Relaxed structures from a DFT study of CCCCC adsorbed on Rh(211)

They can include metastable forms and reference structures, such as a clean host or a free molecule. Learned potentials proposed many of the starting structures, and made any amorphous part.

A slab (C5Rh72), relaxed in rev-vdW-DF2 with the first 36 atoms held:
77
Lattice="10.4379 0 0 -2.0876 10.227 0 0 0 22.5" pbc="T T F"
Rh 9.394 0.852 6
Rh 7.307 2.557 6
Rh 5.219 4.261 6
Rh 3.131 5.966 6
Rh 1.044 7.67 6
Rh -1.044 9.375 6
Rh 3.479 0 6.778
Rh 1.392 1.704 6.778
Rh -0.696 3.409 6.778
Rh 7.654 5.114 6.778
Rh 5.567 6.818 6.778
Rh 3.479 8.523 6.778
Rh 5.915 0.852 7.556
Rh 3.827 2.557 7.556
Rh 1.74 4.261 7.556
Rh -0.348 5.966 7.556
Rh 8.002 7.67 7.556
Rh 5.915 9.375 7.556
Rh 0 0 8.334
Rh 8.35 1.704 8.334
Rh 6.263 3.409 8.334
Rh 4.175 5.114 8.334
Rh 2.088 6.818 8.334
Rh 0 8.523 8.334
Rh 2.436 0.852 9.112
Rh 0.348 2.557 9.112
Rh 8.698 4.261 9.112
Rh 6.611 5.966 9.112
Rh 4.523 7.67 9.112
Rh 2.436 9.375 9.112
Rh 6.959 0 9.89
Rh 4.871 1.704 9.89
Rh 2.783 3.409 9.89
Rh 0.696 5.114 9.89
Rh -1.392 6.818 9.89
Rh 6.959 8.523 9.89
Rh 9.383 0.838 10.598
Rh 7.283 2.548 10.631
Rh 3.13 5.964 10.644
Rh -1.048 9.35 10.631
Rh 5.224 4.257 10.659
Rh 1.039 7.674 10.659
Rh 1.389 1.7 11.392
Rh 9.738 3.406 11.392
Rh 7.64 5.085 11.42
Rh 5.547 6.789 11.409
Rh 3.455 8.498 11.408
Rh 1.367 10.208 11.42
Rh 5.876 0.842 12.185
Rh 3.839 2.571 12.186
Rh 1.733 4.253 12.179
Rh -0.336 5.98 12.186
Rh 8 7.63 12.185
Rh 5.89 9.344 12.161
Rh 10.427 0.017 12.889
Rh 8.369 1.697 12.889
Rh 4.176 5.095 13.036
Rh 2.069 6.815 13.036
Rh 6.257 3.368 13.23
Rh -0.039 8.509 13.23
Rh 6.567 5.972 13.721
Rh 4.514 7.659 13.72
Rh 2.451 9.333 13.721
Rh 2.456 0.842 13.819
Rh 0.343 2.55 13.849
Rh 8.684 4.279 13.819
Rh 2.755 3.375 14.421
Rh 0.668 5.079 14.421
Rh 4.793 1.609 14.465
Rh 8.969 6.722 14.465
Rh 6.922 8.482 14.465
Rh 4.839 10.183 14.465
C 7.698 2.743 14.552
C -0.939 9.795 14.553
C 9.666 1.185 14.911
C 8.227 1.473 14.977
C 8.148 10.06 14.977

A slab (C5Rh72), relaxed in rev-vdW-DF2 with the first 36 atoms held:
77
Lattice="10.4379 0 0 -2.0876 10.227 0 0 0 22.5" pbc="T T F"
Rh 9.394 0.852 6
Rh 7.307 2.557 6
Rh 5.219 4.261 6
Rh 3.131 5.966 6
Rh 1.044 7.67 6
Rh -1.044 9.375 6
Rh 3.479 0 6.778
Rh 1.392 1.704 6.778
Rh -0.696 3.409 6.778
Rh 7.654 5.114 6.778
Rh 5.567 6.818 6.778
Rh 3.479 8.523 6.778
Rh 5.915 0.852 7.556
Rh 3.827 2.557 7.556
Rh 1.74 4.261 7.556
Rh -0.348 5.966 7.556
Rh 8.002 7.67 7.556
Rh 5.915 9.375 7.556
Rh 0 0 8.334
Rh 8.35 1.704 8.334
Rh 6.263 3.409 8.334
Rh 4.175 5.114 8.334
Rh 2.088 6.818 8.334
Rh 0 8.523 8.334
Rh 2.436 0.852 9.112
Rh 0.348 2.557 9.112
Rh 8.698 4.261 9.112
Rh 6.611 5.966 9.112
Rh 4.523 7.67 9.112
Rh 2.436 9.375 9.112
Rh 6.959 0 9.89
Rh 4.871 1.704 9.89
Rh 2.783 3.409 9.89
Rh 0.696 5.114 9.89
Rh -1.392 6.818 9.89
Rh 6.959 8.523 9.89
Rh 9.372 0.847 10.635
Rh 7.302 2.557 10.637
Rh 5.218 4.26 10.647
Rh 3.132 5.961 10.637
Rh 1.043 7.648 10.635
Rh -1.051 9.365 10.629
Rh 1.39 1.69 11.407
Rh 9.733 3.38 11.43
Rh 7.639 5.092 11.414
Rh 5.549 6.799 11.414
Rh 3.452 8.508 11.43
Rh 1.378 10.223 11.407
Rh 5.897 0.863 12.174
Rh 3.816 2.543 12.179
Rh 1.754 4.245 12.174
Rh -0.349 5.948 12.185
Rh 7.991 7.656 12.204
Rh 5.897 9.37 12.185
Rh 10.397 0.017 12.922
Rh 0.025 8.486 12.922
Rh 8.302 1.713 13.004
Rh 6.256 3.409 13.037
Rh 4.177 5.107 13.037
Rh 2.106 6.773 13.004
Rh 8.682 4.27 13.716
Rh 6.613 5.968 13.715
Rh 4.535 7.656 13.716
Rh 0.298 2.571 13.83
Rh 2.459 9.329 13.83
Rh 2.424 0.838 13.928
Rh 4.876 1.713 14.432
Rh 2.791 3.416 14.432
Rh 0.692 5.062 14.424
Rh 4.821 10.213 14.424
Rh -1.314 6.784 14.537
Rh 6.909 8.592 14.537
C 0.526 0.833 14.723
C 0.711 9.205 14.723
C -0.285 8.367 15.255
C 8.255 9.917 15.255
C -1.597 8.697 15.559

A slab (C5Rh72), relaxed in rev-vdW-DF2 with the first 36 atoms held:
77
Lattice="10.4379 0 0 -2.0876 10.227 0 0 0 22.5" pbc="T T F"
Rh 9.394 0.852 6
Rh 7.307 2.557 6
Rh 5.219 4.261 6
Rh 3.131 5.966 6
Rh 1.044 7.67 6
Rh -1.044 9.375 6
Rh 3.479 0 6.778
Rh 1.392 1.704 6.778
Rh -0.696 3.409 6.778
Rh 7.654 5.114 6.778
Rh 5.567 6.818 6.778
Rh 3.479 8.523 6.778
Rh 5.915 0.852 7.556
Rh 3.827 2.557 7.556
Rh 1.74 4.261 7.556
Rh -0.348 5.966 7.556
Rh 8.002 7.67 7.556
Rh 5.915 9.375 7.556
Rh 0 0 8.334
Rh 8.35 1.704 8.334
Rh 6.263 3.409 8.334
Rh 4.175 5.114 8.334
Rh 2.088 6.818 8.334
Rh 0 8.523 8.334
Rh 2.436 0.852 9.112
Rh 0.348 2.557 9.112
Rh 8.698 4.261 9.112
Rh 6.611 5.966 9.112
Rh 4.523 7.67 9.112
Rh 2.436 9.375 9.112
Rh 6.959 0 9.89
Rh 4.871 1.704 9.89
Rh 2.783 3.409 9.89
Rh 0.696 5.114 9.89
Rh -1.392 6.818 9.89
Rh 6.959 8.523 9.89
Rh 9.39 0.838 10.634
Rh 7.304 2.538 10.636
Rh 5.213 4.245 10.621
Rh 3.112 5.957 10.646
Rh 1.04 7.668 10.643
Rh -1.04 9.375 10.642
Rh 1.37 1.687 11.406
Rh 9.711 3.389 11.442
Rh 7.639 5.102 11.413
Rh 5.559 6.814 11.39
Rh 3.468 8.49 11.442
Rh 1.379 10.207 11.421
Rh 5.903 0.818 12.177
Rh 3.81 2.551 12.168
Rh 1.714 4.26 12.192
Rh -0.373 5.958 12.191
Rh 8.014 7.702 12.16
Rh 5.913 9.353 12.187
Rh 4.154 5.106 12.935
Rh 0.023 0.016 13.036
Rh 6.256 3.421 12.972
Rh 2.045 6.813 13.019
Rh 0.001 8.537 13.034
Rh 8.406 1.685 13.07
Rh 2.426 0.866 13.723
Rh 0.389 2.568 13.729
Rh 2.429 9.333 13.723
Rh 6.665 6.045 13.761
Rh 8.62 4.257 13.918
Rh 4.466 7.642 13.85
Rh 0.635 5.083 14.429
Rh 9.034 6.824 14.428
Rh 6.982 8.568 14.435
Rh 4.798 1.683 14.476
Rh 2.817 3.478 14.49
Rh 4.877 10.205 14.509
C 7.347 1.877 14.707
C 4.911 5.898 14.703
C 7.002 3.235 14.943
C 5.559 3.468 15.03
C 4.609 4.533 14.993

A slab (C5Rh72), relaxed in rev-vdW-DF2 with the first 36 atoms held:
77
Lattice="10.4379 0 0 -2.0876 10.227 0 0 0 22.5" pbc="T T F"
Rh 9.394 0.852 6
Rh 7.307 2.557 6
Rh 5.219 4.261 6
Rh 3.131 5.966 6
Rh 1.044 7.67 6
Rh -1.044 9.375 6
Rh 3.479 0 6.778
Rh 1.392 1.704 6.778
Rh -0.696 3.409 6.778
Rh 7.654 5.114 6.778
Rh 5.567 6.818 6.778
Rh 3.479 8.523 6.778
Rh 5.915 0.852 7.556
Rh 3.827 2.557 7.556
Rh 1.74 4.261 7.556
Rh -0.348 5.966 7.556
Rh 8.002 7.67 7.556
Rh 5.915 9.375 7.556
Rh 0 0 8.334
Rh 8.35 1.704 8.334
Rh 6.263 3.409 8.334
Rh 4.175 5.114 8.334
Rh 2.088 6.818 8.334
Rh 0 8.523 8.334
Rh 2.436 0.852 9.112
Rh 0.348 2.557 9.112
Rh 8.698 4.261 9.112
Rh 6.611 5.966 9.112
Rh 4.523 7.67 9.112
Rh 2.436 9.375 9.112
Rh 6.959 0 9.89
Rh 4.871 1.704 9.89
Rh 2.783 3.409 9.89
Rh 0.696 5.114 9.89
Rh -1.392 6.818 9.89
Rh 6.959 8.523 9.89
Rh 9.389 0.83 10.63
Rh 7.287 2.554 10.612
Rh 5.2 4.25 10.63
Rh 1.038 7.669 10.646
Rh 3.133 5.96 10.652
Rh -1.063 9.364 10.676
Rh 1.364 1.681 11.429
Rh -0.695 3.404 11.4
Rh 7.649 5.099 11.399
Rh 5.549 6.79 11.412
Rh 3.456 8.489 11.404
Rh 1.363 10.203 11.412
Rh 5.893 0.806 12.151
Rh 3.801 2.548 12.158
Rh 1.744 4.268 12.191
Rh -0.35 5.953 12.187
Rh 8.01 7.688 12.192
Rh 5.912 9.338 12.178
Rh 8.331 1.72 12.879
Rh 6.283 3.427 12.95
Rh 2.089 6.79 13.028
Rh -0.015 8.53 13.039
Rh 4.225 5.115 13.123
Rh 10.391 0.02 13.256
Rh 2.438 0.824 13.72
Rh 6.637 6.027 13.716
Rh 4.502 7.658 13.712
Rh 2.431 9.333 13.705
Rh 0.398 2.569 13.84
Rh 8.675 4.277 13.863
Rh 0.682 5.087 14.43
Rh 9.034 6.804 14.427
Rh 4.833 1.568 14.45
Rh 2.833 3.403 14.499
Rh 6.892 8.447 14.465
Rh 4.852 10.193 14.457
C 9.475 1.342 14.562
C 4.898 3.768 14.653
C 7.496 2.942 14.931
C 8.115 1.593 14.961
C 6.07 3.111 15.041

A slab (C5Rh72), relaxed in rev-vdW-DF2 with the first 36 atoms held:
77
Lattice="10.4379 0 0 -2.0876 10.227 0 0 0 22.5" pbc="T T F"
Rh 9.394 0.852 6
Rh 7.307 2.557 6
Rh 5.219 4.261 6
Rh 3.131 5.966 6
Rh 1.044 7.67 6
Rh -1.044 9.375 6
Rh 3.479 0 6.778
Rh 1.392 1.704 6.778
Rh -0.696 3.409 6.778
Rh 7.654 5.114 6.778
Rh 5.567 6.818 6.778
Rh 3.479 8.523 6.778
Rh 5.915 0.852 7.556
Rh 3.827 2.557 7.556
Rh 1.74 4.261 7.556
Rh -0.348 5.966 7.556
Rh 8.002 7.67 7.556
Rh 5.915 9.375 7.556
Rh 0 0 8.334
Rh 8.35 1.704 8.334
Rh 6.263 3.409 8.334
Rh 4.175 5.114 8.334
Rh 2.088 6.818 8.334
Rh 0 8.523 8.334
Rh 2.436 0.852 9.112
Rh 0.348 2.557 9.112
Rh 8.698 4.261 9.112
Rh 6.611 5.966 9.112
Rh 4.523 7.67 9.112
Rh 2.436 9.375 9.112
Rh 6.959 0 9.89
Rh 4.871 1.704 9.89
Rh 2.783 3.409 9.89
Rh 0.696 5.114 9.89
Rh -1.392 6.818 9.89
Rh 6.959 8.523 9.89
Rh 9.384 0.839 10.636
Rh 5.207 4.257 10.648
Rh 3.125 5.96 10.649
Rh 1.035 7.656 10.644
Rh 7.295 2.541 10.654
Rh -1.056 9.36 10.659
Rh 1.383 1.688 11.399
Rh 9.733 3.38 11.406
Rh 7.635 5.095 11.392
Rh 5.551 6.808 11.395
Rh 3.459 8.507 11.4
Rh 1.358 10.21 11.44
Rh 5.901 0.854 12.221
Rh 3.833 2.563 12.184
Rh 1.735 4.246 12.185
Rh -0.352 5.969 12.173
Rh 7.989 7.659 12.187
Rh 5.9 9.378 12.176
Rh 8.317 1.739 12.975
Rh 6.25 3.404 13.018
Rh 4.176 5.121 13.03
Rh 2.097 6.818 13.039
Rh 0 8.492 13.014
Rh 8.336 10.217 13.021
Rh 8.675 4.28 13.698
Rh 6.595 5.917 13.683
Rh 4.512 7.646 13.701
Rh 2.451 9.34 13.693
Rh 2.459 0.774 13.773
Rh 0.309 2.617 13.811
Rh 0.646 5.154 14.418
Rh 9 6.775 14.423
Rh 7.014 0.014 14.516
Rh 4.969 1.669 14.532
Rh 2.802 3.535 14.503
Rh 6.929 8.437 14.482
C 10.078 0.804 14.933
C 8.891 0.105 15.041
C 0.884 1.268 15.268
C 3.373 1.9 15.59
C 2.075 1.622 15.793
